Relaxed structures from a DFT study of hexafluorobutadiene adsorbed on bare Cu2O(111)

They can include metastable forms and reference structures, such as a clean host or a free molecule. Learned potentials proposed many of the starting structures, and made any amorphous part.

A slab (4 C, 64 Cu, 6 F and 32 O atoms), relaxed in r2SCAN+rVV10 with the first 48 atoms held:
106
Lattice="11.9648 0 0 -5.9824 10.3618 0 0 0 30" pbc="T T F"
O 3.5 1.739 5
O 9.482 1.739 5
O 0.509 6.92 5
O 6.491 6.92 5
Cu -1.04 2.603 5.627
Cu 4.942 2.603 5.627
Cu -4.031 7.784 5.627
Cu 1.951 7.784 5.627
Cu 3.378 0.077 5.687
Cu 9.361 0.077 5.687
Cu 2.124 2.662 5.716
Cu 8.107 2.662 5.716
Cu 0.387 5.258 5.687
Cu 6.369 5.258 5.687
Cu -0.867 7.843 5.716
Cu 5.116 7.843 5.716
O 0.505 3.472 6.111
O 6.487 3.472 6.111
O -2.486 8.653 6.111
O 3.496 8.653 6.111
Cu -2.011 4.684 6.224
Cu 3.971 4.684 6.224
Cu -5.002 9.865 6.224
Cu 0.98 9.865 6.224
O -0.15 0.395 7.472
O 5.833 0.395 7.472
O -3.141 5.576 7.472
O 2.841 5.576 7.472
Cu 0.05 3.676 7.914
Cu 6.032 3.676 7.914
Cu -2.941 8.857 7.914
Cu 3.041 8.857 7.914
Cu 1.334 1.229 8.211
Cu 4.325 1.218 8.158
Cu 7.316 1.229 8.211
Cu 10.307 1.218 8.158
Cu -1.658 6.41 8.211
Cu 1.334 6.399 8.158
Cu 4.325 6.41 8.211
Cu 7.316 6.399 8.158
Cu 2.772 3.872 8.253
Cu 8.754 3.872 8.253
Cu -0.219 9.053 8.253
Cu 5.763 9.053 8.253
O 2.842 2.11 8.836
O 8.824 2.11 8.836
O -0.149 7.291 8.836
O 5.833 7.291 8.836
O -0.276 3.763 9.746
O 5.691 3.753 9.732
O -3.235 9.005 9.729
O 2.738 8.96 9.72
Cu 7.202 4.698 10.234
Cu -4.739 9.932 10.311
Cu 1.291 9.998 10.269
Cu 5.734 2.043 10.441
Cu 4.201 4.639 10.374
Cu 1.192 4.652 10.441
Cu 2.713 7.225 10.401
Cu -3.196 7.27 10.384
Cu 4.228 9.837 10.398
Cu -1.726 9.883 10.375
Cu -0.253 2.07 10.495
Cu -1.732 4.662 10.454
Cu 2.758 1.806 10.663
Cu 8.708 1.865 10.662
Cu -0.209 7.022 10.739
Cu 5.751 7.011 10.673
O 2.711 5.487 11.034
O 8.696 5.526 10.996
O 5.743 0.344 11.141
O 11.689 0.343 11.114
Cu 0.031 9.093 12.106
Cu 5.992 9.282 12.346
O 2.625 1.4 12.479
O 8.7 1.614 12.502
Cu 8.168 4.545 12.524
Cu -0.363 5.377 12.479
O 5.703 6.561 12.502
Cu 10.118 2.845 12.554
Cu -1.588 7.457 12.648
Cu 1.245 2.645 12.656
Cu 3.135 4.508 12.708
Cu 2.631 10.129 12.654
Cu 1.126 7.204 12.81
Cu 4.186 7.594 12.766
Cu -3.382 9.904 12.764
Cu 4.153 2.336 12.927
Cu 7.297 7.386 12.922
Cu 7.144 2.445 12.981
Cu 5.675 4.772 12.973
O 2.601 8.387 13.076
O -3.134 8.199 13.348
O -0.277 3.603 13.437
O 5.614 3.1 13.649
O 1.953 5.579 13.849
C -0.347 3.527 14.821
F -1.44 2.787 15.151
F 0.73 2.825 15.245
C 1.944 5.662 15.171
C -0.457 4.859 15.521
F 2.611 6.77 15.622
F 2.614 4.601 15.728
C 0.521 5.745 15.723
F -1.693 5.133 15.949
F 0.224 6.869 16.362

A slab (4 C, 64 Cu, 6 F and 32 O atoms), relaxed in r2SCAN+rVV10 with the first 48 atoms held:
106
Lattice="11.9648 0 0 -5.9824 10.3618 0 0 0 30" pbc="T T F"
O 3.5 1.739 5
O 9.482 1.739 5
O 0.509 6.92 5
O 6.491 6.92 5
Cu -1.04 2.603 5.627
Cu 4.942 2.603 5.627
Cu -4.031 7.784 5.627
Cu 1.951 7.784 5.627
Cu 3.378 0.077 5.687
Cu 9.361 0.077 5.687
Cu 2.124 2.662 5.716
Cu 8.107 2.662 5.716
Cu 0.387 5.258 5.687
Cu 6.369 5.258 5.687
Cu -0.867 7.843 5.716
Cu 5.116 7.843 5.716
O 0.505 3.472 6.111
O 6.487 3.472 6.111
O -2.486 8.653 6.111
O 3.496 8.653 6.111
Cu -2.011 4.684 6.224
Cu 3.971 4.684 6.224
Cu -5.002 9.865 6.224
Cu 0.98 9.865 6.224
O -0.15 0.395 7.472
O 5.833 0.395 7.472
O -3.141 5.576 7.472
O 2.841 5.576 7.472
Cu 0.05 3.676 7.914
Cu 6.032 3.676 7.914
Cu -2.941 8.857 7.914
Cu 3.041 8.857 7.914
Cu 1.334 1.229 8.211
Cu 4.325 1.218 8.158
Cu 7.316 1.229 8.211
Cu 10.307 1.218 8.158
Cu -1.658 6.41 8.211
Cu 1.334 6.399 8.158
Cu 4.325 6.41 8.211
Cu 7.316 6.399 8.158
Cu 2.772 3.872 8.253
Cu 8.754 3.872 8.253
Cu -0.219 9.053 8.253
Cu 5.763 9.053 8.253
O 2.842 2.11 8.836
O 8.824 2.11 8.836
O -0.149 7.291 8.836
O 5.833 7.291 8.836
O -0.276 3.849 9.741
O 5.753 3.894 9.721
O -3.135 8.877 9.746
O 2.67 9.119 9.72
Cu -3.17 7.08 10.239
Cu 4.256 9.9 10.293
Cu 1.135 10.016 10.269
Cu -0.165 2.127 10.427
Cu 1.176 4.761 10.406
Cu 4.263 4.758 10.406
Cu 2.651 7.395 10.406
Cu -4.606 9.775 10.415
Cu 5.71 2.196 10.496
Cu -1.71 4.705 10.522
Cu 7.24 4.703 10.505
Cu -1.695 9.796 10.484
Cu 2.749 1.93 10.675
Cu 8.692 2.215 10.675
Cu -0.118 7.461 10.72
Cu 5.615 7.457 10.668
O -0.143 0.339 10.888
O 2.709 5.617 10.944
O 5.661 0.47 11.17
O 8.758 5.466 11.263
Cu -0.227 5.867 12.445
O 2.645 1.781 12.523
O 8.692 2.374 12.523
Cu -1.456 2.852 12.506
O 5.372 7.679 12.504
Cu 11.072 0.391 12.616
Cu -3.097 6.749 12.615
Cu 0.55 10.029 12.633
Cu 4.092 2.965 12.652
Cu 7.036 3.179 12.656
Cu 5.476 5.811 12.682
Cu 1.207 7.75 12.695
Cu -1.226 8.218 12.683
Cu -3.188 10.284 12.733
Cu 1.113 2.809 12.795
Cu 2.782 5.846 12.755
Cu 7.073 8.353 12.839
Cu 3.777 8.582 12.898
Cu 8.693 0.615 13.018
O 5.496 4.037 13.049
O -3.07 8.52 13.322
O -0.198 4.096 13.441
O 2.151 9.286 13.481
O 3.061 6.135 14.527
F -1.941 4.094 14.818
C -0.579 4.187 14.768
F 2.248 4.093 15.017
F -0.115 3.113 15.442
C 2.395 5.436 15.408
C -0.199 5.507 15.406
C 1.013 5.989 15.69
F -1.26 6.287 15.662
F 1.082 7.211 16.211
F 3.067 5.383 16.592

A slab (4 C, 64 Cu, 6 F and 32 O atoms), relaxed in r2SCAN+rVV10 with the first 48 atoms held:
106
Lattice="11.9648 0 0 -5.9824 10.3618 0 0 0 30" pbc="T T F"
O 3.5 1.739 5
O 9.482 1.739 5
O 0.509 6.92 5
O 6.491 6.92 5
Cu -1.04 2.603 5.627
Cu 4.942 2.603 5.627
Cu -4.031 7.784 5.627
Cu 1.951 7.784 5.627
Cu 3.378 0.077 5.687
Cu 9.361 0.077 5.687
Cu 2.124 2.662 5.716
Cu 8.107 2.662 5.716
Cu 0.387 5.258 5.687
Cu 6.369 5.258 5.687
Cu -0.867 7.843 5.716
Cu 5.116 7.843 5.716
O 0.505 3.472 6.111
O 6.487 3.472 6.111
O -2.486 8.653 6.111
O 3.496 8.653 6.111
Cu -2.011 4.684 6.224
Cu 3.971 4.684 6.224
Cu -5.002 9.865 6.224
Cu 0.98 9.865 6.224
O -0.15 0.395 7.472
O 5.833 0.395 7.472
O -3.141 5.576 7.472
O 2.841 5.576 7.472
Cu 0.05 3.676 7.914
Cu 6.032 3.676 7.914
Cu -2.941 8.857 7.914
Cu 3.041 8.857 7.914
Cu 1.334 1.229 8.211
Cu 4.325 1.218 8.158
Cu 7.316 1.229 8.211
Cu 10.307 1.218 8.158
Cu -1.658 6.41 8.211
Cu 1.334 6.399 8.158
Cu 4.325 6.41 8.211
Cu 7.316 6.399 8.158
Cu 2.772 3.872 8.253
Cu 8.754 3.872 8.253
Cu -0.219 9.053 8.253
Cu 5.763 9.053 8.253
O 2.842 2.11 8.836
O 8.824 2.11 8.836
O -0.149 7.291 8.836
O 5.833 7.291 8.836
O 5.789 3.74 9.747
O -0.291 4.069 9.66
O -3.33 8.918 9.724
O 2.805 9.072 9.748
Cu 1.204 9.835 10.308
Cu -4.718 9.983 10.348
Cu 4.279 10.037 10.345
Cu 5.697 2.01 10.42
Cu -0.191 2.357 10.39
Cu 4.314 4.633 10.437
Cu 1.24 4.842 10.414
Cu 2.831 7.353 10.434
Cu -1.821 9.742 10.432
Cu 7.251 4.58 10.54
Cu -1.783 4.827 10.484
Cu -3.298 7.241 10.526
Cu 2.737 1.996 10.673
Cu 8.934 2.1 10.681
Cu 5.761 7.064 10.665
Cu -0.139 7.395 10.67
O -0.204 0.609 10.949
O 5.655 0.269 11.043
O 2.843 5.599 11.018
O 8.654 5.547 11.295
Cu -1.269 3.292 12.418
Cu 1.159 3.298 12.402
O 2.525 1.968 12.511
O 9.201 2.107 12.522
Cu -0.016 5.44 12.546
O 5.679 6.841 12.506
O -0.087 7.437 12.495
Cu 5.789 9.86 12.494
Cu 6.772 0.362 12.579
Cu -1.776 8.158 12.724
Cu 2.449 0.142 12.769
Cu 4.226 2.664 12.755
Cu 7.468 2.692 12.817
Cu 5.748 5.02 12.775
Cu 2.419 5.412 12.82
Cu -2.449 5.46 12.929
Cu 7.157 7.892 12.862
Cu 1.48 8.321 12.905
Cu 9.148 0.322 12.974
Cu 4.31 7.981 12.964
O 5.838 3.291 13.277
O -3.348 8.806 13.348
O 2.996 9.011 13.612
O -1.18 5.423 14.304
C 2.027 5.299 14.689
F 9.794 3.57 15.063
F 1.271 6.359 15.126
C 1.407 4.021 15.187
C -1.157 4.505 15.267
F 3.25 5.421 15.323
F 2.322 3.068 15.394
C 0.123 3.689 15.405
F -0.107 2.444 15.845
F -1.453 5.077 16.465

A slab (4 C, 64 Cu, 6 F and 32 O atoms), relaxed in r2SCAN+rVV10 with the first 48 atoms held:
106
Lattice="11.9648 0 0 -5.9824 10.3618 0 0 0 30" pbc="T T F"
O 3.5 1.739 5
O 9.482 1.739 5
O 0.509 6.92 5
O 6.491 6.92 5
Cu -1.04 2.603 5.627
Cu 4.942 2.603 5.627
Cu -4.031 7.784 5.627
Cu 1.951 7.784 5.627
Cu 3.378 0.077 5.687
Cu 9.361 0.077 5.687
Cu 2.124 2.662 5.716
Cu 8.107 2.662 5.716
Cu 0.387 5.258 5.687
Cu 6.369 5.258 5.687
Cu -0.867 7.843 5.716
Cu 5.116 7.843 5.716
O 0.505 3.472 6.111
O 6.487 3.472 6.111
O -2.486 8.653 6.111
O 3.496 8.653 6.111
Cu -2.011 4.684 6.224
Cu 3.971 4.684 6.224
Cu -5.002 9.865 6.224
Cu 0.98 9.865 6.224
O -0.15 0.395 7.472
O 5.833 0.395 7.472
O -3.141 5.576 7.472
O 2.841 5.576 7.472
Cu 0.05 3.676 7.914
Cu 6.032 3.676 7.914
Cu -2.941 8.857 7.914
Cu 3.041 8.857 7.914
Cu 1.334 1.229 8.211
Cu 4.325 1.218 8.158
Cu 7.316 1.229 8.211
Cu 10.307 1.218 8.158
Cu -1.658 6.41 8.211
Cu 1.334 6.399 8.158
Cu 4.325 6.41 8.211
Cu 7.316 6.399 8.158
Cu 2.772 3.872 8.253
Cu 8.754 3.872 8.253
Cu -0.219 9.053 8.253
Cu 5.763 9.053 8.253
O 2.842 2.11 8.836
O 8.824 2.11 8.836
O -0.149 7.291 8.836
O 5.833 7.291 8.836
O 2.628 9.212 9.649
O -0.151 3.8 9.748
O 5.673 3.845 9.731
O -3.276 8.934 9.734
Cu 7.272 4.631 10.283
Cu 1.281 4.825 10.342
Cu 4.23 4.832 10.362
Cu -3.171 7.202 10.406
Cu 2.696 7.524 10.424
Cu 4.152 9.941 10.448
Cu 1.133 10.017 10.429
Cu -0.211 2.097 10.473
Cu 5.669 2.149 10.478
Cu -1.654 4.615 10.455
Cu -4.754 9.808 10.451
Cu -1.802 9.794 10.485
Cu 2.754 1.877 10.665
Cu 8.73 2.206 10.669
Cu -0.183 7.197 10.677
Cu 5.59 7.234 10.672
O 8.785 5.458 11.03
O 2.755 5.783 10.988
O 11.699 0.353 11.094
O 5.59 0.435 11.174
Cu 8.629 0.239 12.439
Cu 1.389 8.46 12.408
O 2.732 1.628 12.505
O 8.631 2.2 12.504
Cu 2.654 4.641 12.503
O -0.021 7.17 12.519
O 5.27 7.212 12.507
Cu 3.813 8.469 12.488
Cu 7.679 5.504 12.568
Cu -1.666 2.951 12.748
Cu -1.731 7.843 12.742
Cu 0.046 5.345 12.777
Cu 6.984 7.832 12.832
Cu -3.334 10.173 12.775
Cu 6.19 0.15 12.922
Cu 11.277 0.08 12.862
Cu 1.281 2.693 12.894
Cu 4.128 2.753 12.933
Cu 7.031 3.073 12.852
Cu 5.316 5.426 12.94
O -3.352 8.443 13.271
O -0.136 3.66 13.39
O 5.493 3.742 13.54
O 5.188 9.99 14.615
F 3.389 8.625 14.732
C 0.688 10.238 14.76
F 0.881 8.933 15.111
C 7.81 0.742 15.209
F 7.388 2.017 15.315
C 4.104 9.749 15.288
C 9.131 0.563 15.372
F 5.548 0.288 15.452
F 9.835 1.673 15.649
F 4.402 9.331 16.545

A slab (64 Cu and 32 O atoms), relaxed in r2SCAN+rVV10 with the first 48 atoms held:
96
Lattice="11.9648 0 0 -5.9824 10.3618 0 0 0 26" pbc="T T F"
O 3.5 1.739 5
O 9.482 1.739 5
O 0.509 6.92 5
O 6.491 6.92 5
Cu -1.04 2.603 5.627
Cu 4.942 2.603 5.627
Cu -4.031 7.784 5.627
Cu 1.951 7.784 5.627
Cu 3.378 0.077 5.687
Cu 9.361 0.077 5.687
Cu 2.124 2.662 5.716
Cu 8.107 2.662 5.716
Cu 0.387 5.258 5.687
Cu 6.369 5.258 5.687
Cu -0.867 7.843 5.716
Cu 5.116 7.843 5.716
O 0.505 3.472 6.111
O 6.487 3.472 6.111
O -2.486 8.653 6.111
O 3.496 8.653 6.111
Cu -2.011 4.684 6.224
Cu 3.971 4.684 6.224
Cu -5.002 9.865 6.224
Cu 0.98 9.865 6.224
O -0.15 0.395 7.472
O 5.833 0.395 7.472
O -3.141 5.576 7.472
O 2.841 5.576 7.472
Cu 0.05 3.676 7.914
Cu 6.032 3.676 7.914
Cu -2.941 8.857 7.914
Cu 3.041 8.857 7.914
Cu 1.334 1.229 8.211
Cu 4.325 1.218 8.158
Cu 7.316 1.229 8.211
Cu 10.307 1.218 8.158
Cu -1.658 6.41 8.211
Cu 1.334 6.399 8.158
Cu 4.325 6.41 8.211
Cu 7.316 6.399 8.158
Cu 2.772 3.872 8.253
Cu 8.754 3.872 8.253
Cu -0.219 9.053 8.253
Cu 5.763 9.053 8.253
O 2.842 2.11 8.836
O 8.824 2.11 8.836
O -0.149 7.291 8.836
O 5.833 7.291 8.836
O 5.803 3.767 9.743
O -0.377 3.871 9.704
O -3.119 9.149 9.723
O 2.69 9.106 9.722
Cu -3.219 7.345 10.123
Cu 2.692 7.306 10.204
Cu 4.286 4.621 10.315
Cu 1.161 4.683 10.305
Cu 1.143 9.923 10.342
Cu 4.225 9.94 10.348
Cu -0.217 2.141 10.357
Cu 7.235 4.773 10.354
Cu -1.777 4.858 10.422
Cu -4.649 9.914 10.441
Cu 5.801 2.114 10.601
Cu -1.621 9.9 10.551
Cu 2.779 1.967 10.674
Cu 8.719 2.49 10.651
O 2.742 5.497 10.75
Cu -0.113 7.554 10.732
Cu 5.557 7.662 10.659
O -0.21 0.393 10.99
O -3.299 5.713 11.048
O 5.787 0.427 11.364
O 8.597 3.042 12.438
Cu 10.843 0.993 12.521
O 2.702 1.864 12.523
Cu -0.327 5.919 12.47
Cu 2.81 6.169 12.464
Cu -3.108 6.89 12.483
O 5.286 8.015 12.501
Cu 2.824 0.013 12.726
Cu 1.195 2.957 12.661
Cu 4.043 3.157 12.671
Cu 6.909 3.729 12.709
Cu -1.22 8.339 12.684
Cu -1.606 3.492 12.755
Cu 5.309 6.151 12.765
Cu 1.099 7.809 12.82
Cu 7.054 8.473 12.823
Cu 0.91 10.196 12.774
O -0.017 4.211 13.135
O 5.293 4.383 13.133
Cu 3.753 9.048 13.124
Cu 8.657 1.419 13.246
O -3.087 8.607 13.297
O 2.73 7.498 13.657
O 2.417 10.133 13.847
